Relaxed surfaces of CuInCd2Se4 (I-42m)

Miller indices refer to the conventional cell with roughly a = 5.9 Å, c = 12.1 Å. A slab's termination, or an adsorbate's site, needn't be the most stable one. Unless it was free, the lattice is the bulk crystal's, which may come from another functional.

A (102) slab (10 Cd, 5 Cu, 5 In and 20 Se atoms), relaxed in r2SCAN+rVV10:
40
Lattice="5.9172 0 0 0 16.8434 0 0 0 23.0665" pbc="T T F"
Se 1.537 12.474 7.028
Se 1.514 4.092 7.179
Se 1.42 8.487 7.161
Se 1.336 16.783 7.154
Cu 2.479 10.493 7.809
Cd 2.67 14.613 7.787
Cd 2.643 6.353 7.866
In 2.616 1.926 7.988
Se 4.419 10.547 9.188
Cd 0.188 12.609 9.233
Cu 0.32 16.8 9.325
Cd 0.045 4.199 9.404
In 0.1 8.509 9.367
Se 4.675 14.882 9.429
Se 4.66 1.887 9.516
Se 4.501 6.359 9.639
Cd 3.059 10.591 11.402
Se 1.492 16.817 11.449
Se 1.625 4.329 11.547
Cu 2.973 6.343 11.533
Se 1.625 8.357 11.519
In 3.143 14.765 11.533
Se 1.492 12.712 11.618
Cd 3.059 2.095 11.665
Se 4.501 6.327 13.428
Se 4.66 10.799 13.551
Se 4.675 14.647 13.637
In 0.1 4.177 13.7
Cd 0.045 8.487 13.663
Cu 0.32 12.73 13.742
Cd 0.188 0.077 13.834
Se 4.419 2.139 13.878
In 2.616 10.76 15.078
Cd 2.643 6.333 15.2
Cu 2.479 2.193 15.257
Cd 2.67 14.917 15.279
Se 1.42 4.199 15.905
Se 1.514 8.594 15.887
Se 1.336 12.746 15.913
Se 1.537 0.212 16.039

A (110) slab (6 Cd, 3 Cu, 3 In and 12 Se atoms), relaxed in r2SCAN+rVV10 with the first 8 atoms held:
24
Lattice="7.3088 0 0 -2.5183 6.8613 0 0 0 24.9564" pbc="T T F"
Se 3.537 2.633 11.374
Cd 3.654 0 11.49
Cd -1.259 3.431 11.49
Se -1.377 6.064 11.606
Cu 0 0 13.582
Se -0.011 2.417 13.582
In 2.395 3.431 13.582
Se 2.518 6.038 13.582
Se 3.39 2.736 7.056
Se -1.429 6.101 7.223
Cd 3.377 0.337 7.853
Cd 5.637 3.575 7.853
Cu 2.589 3.296 9.219
In 7.272 0.026 9.408
Se 0.178 2.629 9.408
Se 2.384 5.789 9.408
Se -1.302 6.012 15.479
Se 3.594 2.593 15.739
Cd -1.174 3.393 15.784
Cd 1.201 6.794 15.784
Cu 2.047 3.674 17.181
In 7.004 0.213 17.252
Se 0.091 2.63 17.964
Se 2.353 5.87 17.964

A (101) slab (12 Cd, 6 Cu, 6 In and 24 Se atoms), relaxed in r2SCAN+rVV10:
48
Lattice="5.9172 0 0 0 13.3665 0 0 0 30.2974" pbc="T T F"
Se 1.145 4.717 7.524
Se 4.325 11.427 7.67
Cu 5.912 12.881 8.303
Cd 2.742 3.364 8.84
Se 4.326 7.336 8.918
Cd 5.597 9.57 8.976
Se 1.665 0.805 9.091
In 0.062 5.482 9.678
In 3.051 12.093 9.838
Se 4.474 3.505 10.69
Se 1.529 10.127 10.686
Cd 0.05 1.358 11.132
Cd 3.059 7.964 11.123
Se 1.564 5.92 11.804
Se 4.588 12.611 11.885
Cu 2.986 4.083 12.503
Cu 0.062 10.729 12.512
Se 1.58 2.212 13.127
Se 4.548 8.877 13.117
Cd 2.979 0.086 13.816
Cd 0.034 6.74 13.785
Se 4.373 4.709 14.387
Se 1.442 11.381 14.382
In 2.988 9.42 15.144
In 0.029 2.771 15.153
Se 4.401 0.81 15.916
Se 1.414 7.483 15.91
Cd 2.993 5.451 16.512
Cd 0.02 12.106 16.482
Se 1.59 3.315 17.18
Se 4.538 9.979 17.171
Cu 3.021 1.462 17.785
Cu 0.028 8.108 17.795
Se 1.629 12.946 18.412
Se 4.522 6.271 18.494
Cd 0.101 4.227 19.174
Cd 3.008 10.834 19.165
Se 4.488 2.065 19.611
Se 1.515 8.686 19.607
In 0.092 0.098 20.46
In 3.021 6.709 20.62
Se 4.624 11.387 21.206
Cd 2.639 2.621 21.322
Se 1.367 4.855 21.379
Cd 5.7 8.827 21.457
Cu 2.953 12.677 21.994
Se 1.367 0.764 22.628
Se 4.103 7.474 22.773

A (001) slab (6 Cd, 3 Cu, 3 In and 12 Se atoms), relaxed in r2SCAN+rVV10:
24
Lattice="5.9172 0 0 0 5.9172 0 0 0 32.3581" pbc="T T F"
Cd 0 2.959 8.522
Se 4.211 1.213 8.713
Se 1.706 4.704 8.713
Cu 0 0 10.004
In 2.959 2.959 10.251
Se 1.335 1.394 11.576
Se 4.582 4.523 11.576
Cd 2.959 0 13.135
Cd 0 2.959 13.228
Se 4.338 1.548 14.786
Se 1.579 4.369 14.786
In 0 0 16.179
Cu 2.959 2.959 16.179
Se 1.579 1.548 17.572
Se 4.338 4.369 17.572
Cd 0 2.959 19.13
Cd 2.959 0 19.223
Se 4.582 1.394 20.782
Se 1.335 4.523 20.782
In 2.959 2.959 22.107
Cu 0 0 22.354
Se 1.706 1.213 23.645
Se 4.211 4.704 23.645
Cd 0 2.959 23.837

A (111) slab (12 Cd, 6 Cu, 6 In and 24 Se atoms), relaxed in r2SCAN+rVV10 with the first 20 atoms held:
48
Lattice="8.3682 0 0 -4.1841 12.6947 0 0 0 25.7022" pbc="T T F"
Cd 2.092 2.139 10.612
Cd 6.276 2.139 10.612
Se -1.976 10.001 11.14
Se 1.976 10.001 11.14
Cu 0 11.316 11.599
In 4.184 11.316 11.599
Se 4.184 6.321 11.948
Se 0 6.245 12.168
Cd -2.092 7.797 12.587
Cd 2.092 7.797 12.587
Se 1.976 2.964 13.115
Se 6.392 2.964 13.115
Cu 0 4.279 13.574
In 4.184 4.279 13.574
Se 0 11.979 13.924
Se 4.184 11.903 14.143
Cd 2.092 0.76 14.562
Cd 6.276 0.76 14.562
Se -2.208 8.622 15.091
Se 2.208 8.622 15.091
Se -2.224 11.148 7.105
Se 2.224 11.148 7.105
Se 0 7.599 8.055
In 0 11.88 8.085
Cu 4.184 11.931 8.113
Se 4.184 7.353 8.193
Cd -2.186 8.937 8.631
Cd 2.186 8.937 8.631
Se 2.197 4.231 9.049
Se 6.171 4.231 9.049
In 0 5.528 9.582
Cu 4.184 5.467 9.607
Se 0 0.651 10.002
Se 4.184 0.583 10.265
In 0 9.925 15.54
Cu 4.184 10.065 15.751
Cd -1.987 6.224 15.946
Cd 1.987 6.224 15.946
Se 0 4.645 16.003
Se 4.184 4.787 16.176
Cu 4.184 2.467 16.891
Se 2.076 1.533 17.104
Se 6.292 1.533 17.104
Cd -2.2 11.763 17.827
Cd 2.2 11.763 17.827
Se 4.184 10.203 18.127
Se 0 10.358 18.073
In 0 3.007 18.378

A (213) slab (10 Cd, 5 Cu, 5 In and 20 Se atoms), relaxed in r2SCAN+rVV10 with the first 16 atoms held:
40
Lattice="7.3088 0 0 2.3953 13.0126 0 0 0 25.1074" pbc="T T F"
Se 3.772 9.508 10.561
In 4.914 7.168 10.747
Se 7.186 11.421 11.057
Cd 8.568 9.186 11.299
Se 1.377 0.307 11.602
Cu 4.914 11.204 11.85
Se 4.924 2.494 11.976
Cd 6.173 0.209 12.402
Se 1.377 4.567 12.767
In 2.518 2.227 12.953
Se 4.791 6.48 13.263
Cd 6.173 4.245 13.505
Se 8.685 8.379 13.809
Cu 2.518 6.263 14.057
Se 4.924 10.566 14.182
Cd 6.173 8.281 14.608
Se 6.331 10.453 6.987
Se 2.468 12.47 7.526
Cd 4.085 10.633 8.221
Se 3.852 1.566 8.299
Cu 6.912 8.837 8.423
In 7.399 12.293 8.536
Se 7.182 3.397 8.736
Cd 1.324 1.274 9.007
Se 3.909 5.358 9.237
Cu 4.981 3.223 9.595
Cd 1.49 4.875 10.034
Se 7.399 7.271 9.967
Se 8.717 12.641 15.011
In 2.515 10.238 15.286
Cd 6.197 12.432 15.323
Se 2.425 1.603 15.578
Cu 7.399 1.562 15.692
Se 6.342 3.575 16.13
Cd 3.793 3.695 16.233
Se 2.514 5.871 16.466
Se 6.416 7.986 17.26
Cd 3.868 7.926 17.441
In 7.404 5.599 17.568
Se 2.512 10.014 17.79
